Relaxed surfaces of KSbSe2 (P-1)

Miller indices refer to the conventional cell with roughly a = 6.4 Å, b = 6.5 Å, c = 12.5 Å, alpha = 99.2°, beta = 99.4°, gamma = 103.2°. A slab's termination, or an adsorbate's site, needn't be the most stable one. Unless it was free, the lattice is the bulk crystal's, which may come from another functional.

A (010) slab (8 K, 8 Sb and 16 Se atoms), relaxed in r2SCAN:
32
Lattice="6.5354 0 0 1.9852 12.362 0 0 0 25.828" pbc="T T F"
K 5.541 2.42 8.111
K 2.56 5.899 8.225
Se 3.718 9.09 8.269
Se 6.495 11.59 8.333
Sb 3.937 11.849 8.303
Se 2.259 2.56 8.435
Se 5.84 5.764 8.563
Sb 6.273 8.815 8.581
Se 3.488 12.03 10.833
Sb 1.966 2.438 10.972
Sb 6.145 5.618 11.096
Se 6.49 8.709 11.119
Se 5.95 2.83 11.293
Se 2.158 5.461 11.401
K 3.248 8.746 11.552
K 6.758 11.967 11.722
K 3.883 4.08 14.106
K 7.393 7.3 14.276
Se 1.948 10.585 14.427
Se 2.706 0.855 14.534
Se 4.152 7.338 14.709
Sb 4.497 10.428 14.732
Sb 6.69 1.246 14.856
Se 7.153 4.017 14.995
Sb 4.369 7.232 17.247
Se 4.802 10.282 17.265
Se 6.397 1.124 17.393
Sb 6.704 4.198 17.525
Se 4.146 4.457 17.495
Se 6.923 6.957 17.559
K 8.082 10.148 17.603
K 3.116 1.265 17.717

A (010) slab with CO added as an adsorbate (1 C, 8 K, 1 O, 8 Sb and 16 Se atoms), relaxed in r2SCAN with the first 19 atoms held:
34
Lattice="6.5354 0 0 1.9852 12.362 0 0 0 25.828" pbc="T T F"
K 5.541 2.42 6.861
K 2.56 5.899 6.975
Se 3.718 9.09 7.019
Se 6.495 11.59 7.083
Sb 3.937 11.849 7.053
Se 2.259 2.56 7.185
Se 5.84 5.764 7.313
Sb 6.273 8.815 7.331
Se 3.488 12.03 9.583
Sb 1.966 2.438 9.722
Sb 6.145 5.618 9.846
Se 6.49 8.709 9.869
Se 5.95 2.83 10.043
Se 2.158 5.461 10.151
K 3.248 8.746 10.302
K 6.758 11.967 10.472
K 3.883 4.08 12.856
K 7.393 7.3 13.026
Se 1.948 10.585 13.177
Se 2.712 0.852 13.294
Se 4.154 7.339 13.458
Sb 4.498 10.43 13.477
Sb 6.694 1.242 13.599
Se 7.154 4.016 13.737
Sb 4.38 7.242 15.997
Se 4.805 10.278 16.009
Se 6.391 1.13 16.135
Se 4.15 4.459 16.236
Sb 6.707 4.188 16.265
Se 6.933 6.954 16.309
K 8.083 10.151 16.354
K 3.108 1.257 16.502
C 2.689 2.982 19.098
O 2.567 3.775 19.887
